Relaxed structures: amorphous SiO2/HfO2 with an oxide layer of 75% Te and 25% Al

Each slab has the added oxide between SiO2 below and HfO2 above. Learned potentials melted, quenched and relaxed it. DFT then relaxed only its middle, for up to 12 steps.

A slab (Al2Hf24O111Si24Te6), relaxed in r2SCAN:
167
Lattice="10.5 0 0 0 10.5 0 0 0 30" pbc="T T F"
O 8.393 4.509 5.346
O 8.244 7.063 5.336
O 7.973 9.884 5.421
O 0.347 5.81 5.558
O 7.394 2.097 5.689
O 5.726 4.216 5.821
O 3.001 4.612 5.85
Si 9.213 5.822 5.873
O 9.852 1.128 6.025
Si 7.237 3.66 6.125
Si 8.248 0.815 6.197
Si 8.273 8.459 6.178
O 0.649 3.451 6.268
Si 1.443 4.853 6.361
O 4.195 2.248 6.458
Si 4.308 3.884 6.545
O 9.821 8.393 6.614
Si 0.405 1.994 6.905
O 1.873 1.411 7.155
O 1.326 9.439 7.425
Si 3.43 1.327 7.545
O 9.158 5.789 7.5
O 7.431 8.527 7.593
O 3.8 10.243 7.65
O 7.485 3.846 7.738
O 7.784 0.582 7.751
O 1.698 5.361 7.892
Si 0.031 8.687 8.017
O 4.382 4.26 8.149
O 3.086 7.684 8.212
O 10.147 2.132 8.3
Si 2.68 9.255 8.272
Si 8.338 4.94 8.596
Si 7.905 9.722 8.632
Si 1.965 6.646 8.831
O 0.535 7.417 8.888
O 3.798 1.893 9.017
O 9.495 9.501 8.961
Si 4.459 3.259 9.475
O 9.601 4.388 9.486
O 7.334 5.687 9.667
O 2.191 9.846 9.685
O 5.98 2.808 9.825
Si 10.028 2.846 9.751
O 7.115 9.782 10.04
O 2.638 6.356 10.262
O 8.657 2.318 10.467
O 0.923 2.634 10.59
O 3.496 3.575 10.776
Si 7.123 2.588 10.966
Si 6.714 5.634 11.189
O 5.18 6.318 11.154
Si 2.596 9.996 11.225
Si 3.704 7.046 11.307
O 3.67 8.717 11.342
Si 2.358 2.546 11.428
O 3.053 1.045 11.489
Si 7.469 10.15 11.609
O 6.882 4.045 11.716
O 6.946 1.215 11.835
O 9.074 9.858 11.752
O 0.337 7.637 12.1
O 1.246 9.956 12.119
O 7.533 6.399 12.353
Si 10.357 9.176 12.496
O 2.976 6.698 12.708
O 6.676 9.279 12.712
O 0.827 5.23 12.949
O 2.053 2.944 12.976
Si 1.356 6.746 12.994
Si 1.425 4.103 13.965
O 10.083 9.254 14.058
Te 7.783 5.461 14.17
O 4.186 9.299 14.417
O 9.258 6.491 14.55
O 1.418 7.376 14.516
Hf 6.042 8.733 14.488
O 0.138 3.582 14.847
O 6.455 6.732 14.811
O 2.535 4.684 14.977
Te 2.376 9.814 15.166
O 6.361 0.001 15.409
O 8.023 8.727 15.583
Hf 10.192 7.945 15.668
Te 8.224 0.18 15.995
Te 2.874 6.51 16.061
O 7.04 2.104 16.224
O 7.641 5.08 16.233
Te 5.175 1.571 16.299
Te 0.438 2.406 16.416
O 0.599 9.696 16.4
O 2.852 0.585 16.528
O 2.805 8.508 16.494
O 1.077 6.498 16.792
Hf 7.27 6.994 17.022
O 5.665 8.193 16.978
O 9.231 2.689 17.237
O 9.211 7.409 17.383
O 1.342 3.648 17.474
O 5.168 3.035 17.616
Hf 7.226 3.681 17.699
O 5.323 0.423 17.821
O 8.376 10.249 17.793
O 3.292 6.344 18.003
O 0.565 1.361 18.311
Hf 1.821 10.254 18.26
O 6.418 5.491 18.545
O 0.702 8.521 18.661
Hf 1.201 6.431 18.896
Hf 5.436 8.884 18.889
O 7.393 7.908 18.958
O 3.457 9.192 19.043
O 3.122 1.795 19.102
O 7.229 2.092 19.07
Al 1.801 2.997 19.134
O 8.588 4.222 19.131
Hf 9.271 8.791 19.196
Hf 9.284 2.103 19.33
Hf 5.137 1.703 19.514
O 2.322 4.71 19.561
Hf 4.273 5.369 19.649
O 9.875 6.664 19.907
O 9.373 0.198 20.035
Hf 7.963 5.842 20.135
O 5.05 7.18 20.131
O 5.182 3.632 20.171
O 0.388 3.022 20.26
O 1.552 10.276 20.369
O 5.577 10.364 20.382
O 1.993 7.344 20.574
Al 2.707 8.974 20.622
O 7.441 7.497 21.378
O 9.64 8.739 21.406
O 8.996 4.799 21.623
Hf 10.363 0.221 21.847
O 3.938 5.191 21.773
O 3.955 1.811 21.933
O 6.569 1.809 21.882
O 9.276 1.914 21.91
O 6.466 5.256 21.892
O 4.005 8.661 21.897
O 1.184 5.284 22.116
Hf 0.514 7.28 22.099
Hf 5.445 3.538 22.268
Hf 5.551 7.071 22.299
O 1.255 1.625 22.44
Hf 0.113 3.482 22.375
Hf 5.352 0.25 22.611
O 1.277 9.228 22.646
Hf 8.127 8.492 22.97
O 6.151 9.019 23.1
Hf 8.038 5.184 23.294
O 9.43 6.917 23.306
Hf 7.905 1.871 23.447
Hf 2.731 5.287 23.418
O 8.866 10.392 23.409
Hf 2.831 2.007 23.579
Hf 2.971 8.633 23.555
O 4.078 3.608 23.809
O 6.799 3.623 23.777
O 4.157 6.899 23.818
O 7 6.858 23.796
O 9.274 3.541 23.928
O 1.702 7.042 23.86
O 3.532 0.088 24.004
O 1.6 3.617 23.981
O 6.289 0.928 24.186

A slab (Al2Hf24O111Si24Te6), relaxed in r2SCAN:
167
Lattice="10.5 0 0 0 10.5 0 0 0 30" pbc="T T F"
O 4.413 2.258 5.357
O 3.94 5.146 5.408
O 2.058 3.404 5.546
O 4.41 7.723 5.662
O 5.436 10.142 5.749
O 2.868 0.084 5.818
O 1.858 6.798 5.817
Si 3.628 3.621 5.891
O 9.622 7.086 5.866
O 7.02 7.79 6.023
Si 4.308 0.776 6.106
O 0.536 1.276 6.055
Si 3.434 6.524 6.144
O 0.703 9.109 6.236
Si 5.616 8.594 6.313
O 10.113 3.799 6.387
Si 0.883 2.815 6.476
O 7.891 5.193 6.496
Si 0.564 7.515 6.494
Si 8.194 6.815 6.617
Si 1.424 10.497 6.555
O 8.135 2.381 7.208
Si 8.693 3.921 7.16
O 3.928 3.719 7.48
O 4.317 1.161 7.698
O 3.536 6.479 7.753
O 5.439 8.671 7.929
O 1.507 2.741 7.992
O 0.491 7.145 8.09
O 1.609 0.13 8.177
O 6.822 0.281 8.226
O 8.406 7.182 8.197
Si 4.563 2.6 8.435
Si 7.302 1.797 8.492
O 6.127 2.892 8.533
O 8.848 4.271 8.721
Si 1.221 1.483 8.979
Si 9.74 7.282 9.136
Si 6.03 9.64 9.08
O 10.134 1.556 9.18
Si 3.645 6.539 9.345
O 5.235 6.579 9.802
O 9.835 8.739 9.846
O 4.09 2.663 9.944
O 7.817 1.72 10.041
O 2.77 7.779 9.98
O 4.824 10.163 10.047
O 3.056 5.228 10.103
O 7.081 8.935 10.089
Si 8.82 4.692 10.268
O 9.688 6.095 10.28
O 1.861 1.571 10.46
Si 9.34 1.802 10.56
O 7.302 5.013 10.767
O 9.466 3.382 11.076
Si 6.031 5.985 11.102
Si 3.169 2.227 11.169
Si 9.968 9.354 11.348
O 9.818 0.508 11.461
Si 2.368 7.996 11.56
Si 3.275 5.127 11.736
Si 7.098 8.723 11.705
Si 4.571 10.143 11.667
O 0.908 8.726 11.844
O 2.8 3.568 12.032
O 4.899 5.207 11.977
O 6.612 7.207 11.999
O 3.936 1.1 12.053
O 3.504 9.011 12.121
O 8.65 8.864 12.201
O 2.491 6.498 12.255
O 6.027 9.79 12.328
O 5.382 2.847 14.354
O 3.392 4.83 14.375
Te 6.678 4.188 14.636
Te 3.333 2.984 14.867
O 1.257 3.315 15.368
O 8.127 3.369 15.425
O 7.415 9.819 15.436
Te 9.285 10.029 15.458
Te 0.418 4.947 15.797
O 3.934 7.656 16.101
O 5.9 5.055 16.155
Hf 3.798 5.767 16.244
O 9.401 1.024 16.53
O 3.792 3.425 16.582
O 9.285 8.524 16.613
O 1.793 5.746 16.813
Te 7.223 8.521 17.136
O 9.792 4.507 17.209
O 6.536 2.233 17.313
Al 3.794 8.756 17.445
O 5.361 9.61 17.426
Hf 8.536 2.659 17.506
O 2.352 9.767 17.459
Hf 5.564 3.88 18.11
O 4.103 5.38 18.149
O 7.661 9.899 18.303
O 7.715 4.203 18.64
Hf 5.835 0.599 18.839
O 4.491 2.301 18.831
O 10.062 2.201 18.928
O 7.839 7.232 18.852
O 3.593 7.782 18.938
Te 2.044 0.338 19.006
O 0.398 7.175 19.121
O 0.163 10.134 19.203
O 7.688 1.55 19.369
Hf 9.333 5.759 19.391
Hf 2.322 6.047 19.393
O 0.66 4.748 19.485
O 3.959 10.448 19.499
Al 9.231 0.61 19.785
O 5.724 4.129 20.154
O 5.981 9.623 20.336
O 2.992 4.59 20.492
Hf 0.334 3.12 20.611
Hf 7.393 8.24 20.64
Hf 0.288 8.515 20.602
O 2.072 9.604 20.578
Hf 3.997 2.956 20.705
Hf 7.414 3.125 20.683
Hf 4.085 8.667 20.676
O 9.078 4.339 20.84
O 8.95 9.584 20.762
O 2.11 2.025 21.037
O 9.188 6.998 21.091
O 2.211 7.14 21.102
O 5.75 1.813 21.176
O 9.305 1.762 21.218
O 5.642 7.258 21.157
O 0.438 3.03 22.782
O 3.94 3.027 22.78
O 7.44 3.027 22.78
O 0.439 8.28 22.79
O 3.938 8.278 22.784
O 7.444 8.277 22.787
O 0.441 0.503 22.979
O 3.942 0.502 22.977
O 7.445 0.501 22.979
O 0.441 5.754 22.982
O 3.94 5.754 22.98
O 7.443 5.752 22.98
Hf 2.192 1.617 23.265
Hf 5.694 1.615 23.264
Hf 9.193 1.617 23.266
Hf 2.191 6.869 23.273
Hf 5.692 6.866 23.271
Hf 9.191 6.868 23.274
Hf 0.44 4.28 24.368
Hf 3.941 4.278 24.366
Hf 7.441 4.278 24.366
Hf 0.441 9.533 24.372
Hf 3.942 9.531 24.368
Hf 7.443 9.53 24.37
O 2.193 2.986 24.735
O 5.691 2.986 24.734
O 9.188 2.985 24.739
O 2.197 8.237 24.744
O 5.689 8.238 24.739
O 9.189 8.235 24.748
O 2.191 0.179 24.792
O 5.693 0.179 24.791
O 9.194 0.177 24.795
O 2.19 5.426 24.796
O 5.691 5.426 24.794
O 9.191 5.426 24.796

A slab (Al2Hf24O111Si24Te6), relaxed in r2SCAN:
167
Lattice="10.5 0 0 0 10.5 0 0 0 30" pbc="T T F"
O 0.461 9.756 5.347
O 0.655 1.933 5.452
O 9.621 7.134 5.542
O 3.019 0.403 5.78
O 9.746 4.379 5.846
Si 1.363 0.512 5.956
Si 9.87 8.713 6.041
O 8.379 9.39 6.03
Si 10.28 2.947 6.437
Si 9.252 5.818 6.49
O 5.738 10.232 6.46
Si 4.124 10.233 6.837
O 7.651 5.815 6.895
O 3.642 8.702 6.898
O 8.962 2.128 6.975
O 4.944 6.432 6.974
Si 7.14 9.61 7.088
O 2.16 6.698 7.436
O 0.056 8.493 7.493
O 1.25 0.537 7.573
Si 3.674 7.267 7.609
Si 6.43 6.566 7.688
O 0.745 3.134 7.753
O 10.139 5.967 7.846
O 6.796 8.162 7.751
Si 0.728 7.141 8.089
O 7.773 0.113 8.201
O 4.055 0.388 8.331
Si 8.644 1.46 8.427
Si 0.999 1.764 8.609
O 7.69 2.599 9.108
O 6.143 5.999 9.21
O 3.961 7.389 9.204
O 10.04 1.354 9.277
O 1.039 7.27 9.637
Si 3.155 0.394 9.72
O 2.214 1.744 9.65
O 2.137 9.63 9.799
Si 5.102 6.776 10.199
Si 7.318 2.888 10.647
Si 1.527 8.405 10.649
O 5.751 3.329 10.791
O 5.691 7.984 11.112
O 3.907 0.412 11.155
O 7.558 1.432 11.314
O 8.325 3.967 11.319
O 4.622 5.676 11.269
O 9.623 6.288 11.331
O 0.22 8.779 11.51
O 0.501 4.126 11.595
O 2.642 7.769 11.622
O 3.133 3.639 11.676
Si 4.692 4.117 11.745
O 8.207 8.328 11.662
Si 9.552 4.812 11.982
Si 9.634 7.717 12.099
Si 6.744 8.415 12.262
Si 1.853 4.206 12.525
Si 3.474 0.227 12.745
Si 7.586 0.73 12.76
O 6.578 9.939 12.752
O 1.787 0.288 12.864
Te 0.239 1.426 12.993
O 9.114 0.246 13.083
O 2.108 5.663 13.147
O 5.205 4.007 13.269
Te 3.304 7.316 13.334
O 3.86 9.275 13.352
O 4.146 1.374 13.614
O 9.359 4.917 13.579
O 6.586 7.452 13.595
O 1.475 3.163 13.739
O 9.879 7.516 13.665
O 6.965 1.747 13.833
Al 5.389 2.466 14.076
O 2.138 7.688 14.72
Al 9.864 6.146 14.836
O 0.09 1.363 14.86
Te 6.594 6.144 14.98
Te 0.889 9.078 15.443
O 5.466 2.689 15.846
Hf 0.807 3 15.819
O 8.264 6.438 15.75
Te 6.386 10.091 15.906
O 10.464 4.822 15.981
O 0.054 7.458 16.103
O 5.64 7.326 16.159
O 2.617 2.838 16.338
O 7.77 8.966 16.279
O 7.441 1.052 16.547
O 7.857 3.693 16.621
O 4.502 5.186 16.696
O 2.219 9.487 16.723
Si 6.8 2.522 16.798
O 10.248 9.752 17.102
O 5.297 10.049 17.426
Hf 4.062 3.384 17.463
Si 5.06 6.459 17.509
Hf 9.133 8.131 17.53
O 0.002 2.794 17.695
Hf 9.358 4.397 17.764
O 6.054 2.579 18.26
O 6.383 5.997 18.331
O 9.467 6.291 18.356
O 4.073 7.281 18.455
Hf 1.301 9.789 18.553
O 3.633 1.801 18.837
O 7.694 8.338 19.037
O 3.437 4.364 19.081
Hf 4.84 0.263 19.213
O 0.202 8.263 19.167
O 0.477 0.781 19.36
O 7.031 0.512 19.464
O 8.123 4.011 19.454
O 3.142 9.602 19.599
O 0.257 4.505 19.678
Hf 0.092 6.444 20.132
Hf 0.182 2.517 20.198
Hf 6.948 5.654 20.171
Hf 7.084 2.497 20.283
Hf 3.779 7.791 20.361
Hf 3.765 3.077 20.49
O 5.541 9.266 20.533
Te 7.465 9.441 20.513
O 5.775 4.071 20.617
O 2.023 6.849 20.844
O 5.229 1.58 20.887
O 8.905 1.818 20.94
O 5.404 6.719 20.94
O 1.978 2.214 20.971
O 8.767 6.497 20.95
O 0.156 2.901 22.572
O 3.653 2.902 22.57
O 7.155 2.903 22.57
O 0.159 8.154 22.566
O 3.656 8.152 22.568
O 7.159 8.154 22.567
O 0.155 0.374 22.766
O 3.655 0.375 22.763
O 7.158 0.377 22.764
O 0.153 5.625 22.767
O 3.656 5.626 22.765
O 7.154 5.625 22.765
Hf 1.905 1.489 23.054
Hf 5.406 1.49 23.052
Hf 8.907 1.491 23.055
Hf 1.905 6.739 23.05
Hf 5.405 6.741 23.051
Hf 8.903 6.739 23.052
Hf 0.154 4.153 24.156
Hf 3.655 4.153 24.154
Hf 7.153 4.153 24.154
Hf 0.156 9.401 24.153
Hf 3.655 9.403 24.152
Hf 7.156 9.404 24.152
O 1.905 2.857 24.527
O 5.405 2.857 24.524
O 8.906 2.858 24.527
O 1.905 8.108 24.521
O 5.408 8.109 24.522
O 8.906 8.108 24.523
O 1.906 0.049 24.58
O 5.405 0.049 24.576
O 8.905 0.05 24.581
O 1.905 5.299 24.578
O 5.405 5.299 24.579
O 8.901 5.299 24.581

A slab (Al2Hf24O111Si24Te6), relaxed in r2SCAN:
167
Lattice="10.5 0 0 0 10.5 0 0 0 30" pbc="T T F"
O 3.448 8.718 5.436
O 0.634 7.739 5.591
O 6.03 9.548 5.566
O 8.596 8.468 5.925
O 4.009 0.845 6.032
Si 4.506 9.771 6.147
O 7.993 0.663 6.197
Si 2.166 7.961 6.162
O 9.42 3.087 6.316
Si 7.485 9.611 6.339
O 9.349 5.873 6.407
O 2.666 6.396 6.388
O 3.148 3.468 6.5
Si 9.773 7.464 6.48
O 10.472 0.589 6.582
Si 9.185 1.55 6.876
Si 3.411 1.947 7.095
Si 9.834 4.478 7.121
Si 2.521 4.906 7.096
O 0.948 4.583 7.27
O 1.863 9.152 7.276
Si 1.078 0.036 7.638
O 4.611 9.432 7.745
O 2.069 1.305 7.753
O 7.209 9.273 7.902
O 10.144 7.732 8.057
O 4.399 2.02 8.392
O 8.902 1.745 8.476
O 3.348 5.159 8.453
O 9.188 4.302 8.61
Si 5.838 8.989 8.7
O 0.243 10.16 8.978
O 5.655 7.423 9.088
Si 9.539 2.897 9.391
Si 10.415 8.616 9.378
O 0.666 2.677 9.591
Si 4.338 2.274 9.988
Si 3.163 4.927 10.07
O 6.088 9.854 10.081
O 3.198 3.347 10.341
O 7.236 5.754 10.312
O 9.138 8.367 10.322
Si 5.809 6.515 10.431
O 1.23 8.468 10.362
O 5.728 2.921 10.527
O 4.495 5.619 10.652
O 3.87 0.935 10.788
O 9.262 2.367 10.925
O 1.848 5.429 10.891
Si 0.399 2.129 11.135
O 9.77 5.002 11.101
O 0.835 0.617 11.473
Si 8.256 5.404 11.54
Si 1.159 9.509 11.634
Si 6.575 10.266 11.591
O 5.895 7.339 11.837
O 7.065 1.284 11.852
Si 0.692 4.844 11.912
Si 6.501 2.813 11.971
Si 8.96 8.326 11.961
Si 3.762 0.24 12.249
O 0.942 3.235 12.179
O 7.524 4.085 12.208
O 7.769 9.38 12.199
O 2.651 9.531 12.276
O 8.531 6.806 12.36
O 10.426 8.891 12.504
O 5.22 10.051 12.515
O 5.502 2.824 13.226
O 0.539 5.569 13.326
O 3.396 1.264 13.421
Te 5.057 7.555 13.566
Si 4.313 2.361 14.257
O 4.725 5.862 14.266
O 6.542 8 14.527
O 3.423 3.65 14.578
O 9.132 8.652 14.608
Hf 0.089 5.954 15.248
O 8.539 6.039 15.153
O 1.851 6.983 15.204
Te 9.951 10.479 15.29
O 4.955 1.625 15.547
Te 2.789 8.726 15.555
Hf 3.278 5.271 15.676
O 1.076 9.606 15.808
O 1.158 4.42 15.957
Te 8.142 7.757 15.957
O 2.529 1.876 16.478
O 3.851 7.401 16.514
O 10.287 1.553 16.553
Al 1.071 2.784 16.743
O 9.994 7.369 16.741
O 8.878 10.02 16.738
Te 6.831 4.373 16.971
O 3.534 9.837 17.067
O 4.175 4.63 17.242
Te 4.014 1.226 17.382
O 8.644 4.21 17.401
O 6.391 5.801 18.161
O 6.088 9.032 18.157
O 6.12 3.252 18.337
O 0.832 3.158 18.405
Hf 9.499 0.64 18.548
Hf 4.359 8.136 18.512
O 0.607 9.844 18.535
O 0.779 5.93 18.615
O 7.514 0.921 18.719
Hf 10.394 7.904 18.759
O 2.234 7.96 18.76
Al 4.701 4.687 19.047
O 2.842 1.202 19.078
Hf 9.815 4.503 19.143
O 8.905 6.553 19.272
O 8.831 9.336 19.441
O 4.119 6.362 19.455
O 9.243 2.402 19.566
O 3.176 4.13 19.788
Hf 6.856 9.758 19.827
O 3.983 9.464 19.898
Hf 2.157 6.119 20.048
Hf 2.04 9.764 20.035
Hf 7.247 2.58 20.058
Hf 1.846 2.658 20.099
Hf 7.179 6.115 20.163
O 8.288 4.417 20.418
O 5.827 4.463 20.51
O 0.823 0.913 20.628
O 0.816 7.896 20.637
O 6.232 7.869 20.564
O 6.064 0.998 20.666
O 0.749 4.442 20.654
O 1.975 6.172 22.245
O 7.224 6.175 22.248
O 1.974 9.675 22.249
O 1.972 2.683 22.25
O 7.222 2.673 22.251
O 7.225 9.669 22.25
O 4.697 2.673 22.444
O 9.945 2.678 22.441
O 4.699 6.173 22.441
O 9.948 6.175 22.438
O 4.699 9.672 22.441
O 9.95 9.678 22.444
Hf 0.563 0.928 22.734
Hf 5.813 0.922 22.735
Hf 0.566 4.427 22.731
Hf 5.814 4.424 22.734
Hf 0.566 7.924 22.729
Hf 5.817 7.922 22.734
Hf 3.229 2.674 23.832
Hf 8.479 2.675 23.834
Hf 3.23 6.172 23.83
Hf 8.482 6.173 23.831
Hf 3.23 9.671 23.832
Hf 8.48 9.673 23.833
O 1.936 0.93 24.203
O 7.186 0.923 24.204
O 1.937 4.43 24.207
O 7.188 4.427 24.204
O 1.938 7.924 24.201
O 7.189 7.924 24.208
O 4.376 0.921 24.257
O 9.627 0.926 24.259
O 4.379 4.423 24.258
O 9.63 4.425 24.257
O 4.379 7.922 24.258
O 9.63 7.923 24.254

A slab (Al2Hf24O111Si24Te6), relaxed in r2SCAN:
167
Lattice="10.5 0 0 0 10.5 0 0 0 30" pbc="T T F"
O 6.463 9.793 5.402
O 0.962 0.732 5.456
O 8.982 10.395 5.463
O 8.366 7.775 5.64
O 3.79 0.089 5.684
O 9.45 2.54 5.704
O 7.145 3.904 5.783
O 9.337 5.275 6.013
Si 7.912 9.303 5.981
Si 9.97 1.032 6.063
O 4.889 5.607 6.086
O 4.597 8.189 6.13
Si 5.062 9.721 6.24
Si 2.286 0.317 6.32
O 4.737 3.018 6.326
Si 8.681 3.822 6.351
Si 5.747 4.28 6.518
Si 9.066 6.73 6.695
Si 4.341 6.861 6.991
O 0.046 7.358 7.025
O 1.889 9.407 7.031
O 2.49 1.681 7.193
O 2.732 6.909 7.337
Si 3.699 2.698 7.516
Si 1.471 7.931 7.589
O 7.829 9.237 7.615
O 9.979 0.842 7.679
O 5.452 10.163 7.779
O 8.748 3.639 7.971
O 8.011 6.479 7.955
O 3.157 4.156 8.056
O 6.177 4.528 8.069
O 5.326 6.929 8.301
O 4.516 2.015 8.735
O 0.675 4.201 8.695
Si 6.609 5.971 8.675
Si 6.807 9.943 8.669
O 7.663 0.751 9.139
Si 9.301 0.761 9.146
O 1.296 8.211 9.137
Si 9.769 3.598 9.197
Si 2.151 4.396 9.362
O 9.821 2.118 9.856
O 6.554 8.976 9.938
O 9.829 9.931 9.911
O 6.767 6.266 10.236
Si 4.238 2.423 10.341
O 9.24 4.571 10.346
O 1.817 5.721 10.285
Si 0.69 9.142 10.288
O 2.853 3.336 10.396
O 1.782 10.227 10.723
Si 6.312 7.692 10.934
O 5.491 3.258 11.028
O 4.7 7.553 11.193
O 3.91 1.135 11.277
O 0.396 7.97 11.375
Si 1.14 6.52 11.555
Si 9.266 4.546 11.947
Si 2.746 0.198 11.951
O 7.683 4.585 12.315
O 10.431 5.681 12.312
O 7.148 7.776 12.285
Si 6.428 3.521 12.365
O 2.421 6.843 12.498
Si 3.76 7.779 12.481
O 7.16 2.078 12.65
O 3.388 9.343 12.583
O 9.951 3.226 12.658
O 1.871 0.917 13.082
O 7.26 10.051 13.281
Te 8.588 8.623 13.509
O 5.547 3.984 13.639
O 4.616 7.354 13.779
O 9.816 10.066 14.008
Te 7.257 1.14 14.3
Te 0.439 3.586 14.28
Al 0.833 0.36 14.4
O 5.431 1.212 14.613
O 0.166 1.914 15.033
Te 4.278 3.08 14.981
O 9.461 4.458 14.986
O 3.68 5.04 15.212
O 7.82 8.318 15.206
Te 5.049 6.346 15.303
O 1.778 10.096 15.629
O 5.473 3.348 16.371
O 4.099 7.534 16.352
O 2.939 2.573 16.561
Hf 2.642 8.839 16.812
O 0.639 3.914 16.987
Hf 9.266 4.767 17.033
O 9.378 6.732 17.037
Hf 7.869 8.155 17.227
O 1.29 7.647 17.377
O 7.735 3.714 17.483
O 6.604 6.74 17.616
O 6.69 9.746 17.561
Te 1.513 2.428 17.706
Hf 5.969 3.262 18.379
O 3.188 9.612 18.523
O 4.488 4.874 18.836
O 4.578 1.573 18.859
Hf 0.134 7.12 18.904
O 9.857 0.738 18.974
O 9.847 5.174 19
O 8.967 8.381 18.982
O 6.976 1.699 19.247
Hf 5.733 10.291 19.151
O 2.203 3.262 19.329
Hf 5.787 6.43 19.415
O 5.04 8.313 19.387
O 6.796 4.552 19.778
O 2.011 6.547 19.841
O 1.048 8.88 19.783
Si 0.347 10.331 19.908
Hf 3.14 4.924 20.326
Hf 3.173 8.403 20.26
O 1.524 0.808 20.355
Hf 8.471 1.282 20.401
Hf 3.33 1.553 20.449
Hf 8.555 5.08 20.543
O 7.241 9.94 20.477
O 7.289 6.909 20.589
Al 8.313 8.412 20.73
O 9.23 3.144 20.928
O 4.208 10.24 20.929
O 4.199 3.261 21.049
O 4.283 6.571 20.957
O 9.704 6.846 20.985
O 9.683 10.063 21.058
O 3.109 1.451 22.627
O 8.362 1.456 22.613
O 3.11 4.94 22.634
O 8.362 4.952 22.613
O 3.112 8.438 22.626
O 8.364 8.45 22.61
O 0.387 1.452 22.822
O 5.633 1.452 22.81
O 0.388 4.951 22.825
O 5.635 4.95 22.816
O 5.636 8.449 22.806
O 0.39 8.453 22.817
Hf 4.515 3.2 23.112
Hf 9.771 3.203 23.104
Hf 4.517 6.699 23.111
Hf 9.773 6.703 23.101
Hf 4.519 10.199 23.104
Hf 9.774 10.202 23.102
Hf 1.855 1.448 24.213
Hf 7.103 1.453 24.195
Hf 1.853 4.947 24.218
Hf 7.106 4.953 24.198
Hf 1.854 8.448 24.211
Hf 7.106 8.452 24.192
O 0.702 3.2 24.642
O 3.146 3.193 24.591
O 5.954 3.202 24.632
O 8.393 3.206 24.57
O 0.702 6.703 24.638
O 3.145 6.697 24.586
O 5.955 6.706 24.632
O 8.394 6.706 24.564
O 0.703 10.2 24.639
O 3.146 10.194 24.574
O 5.955 10.202 24.625
O 8.393 10.203 24.562
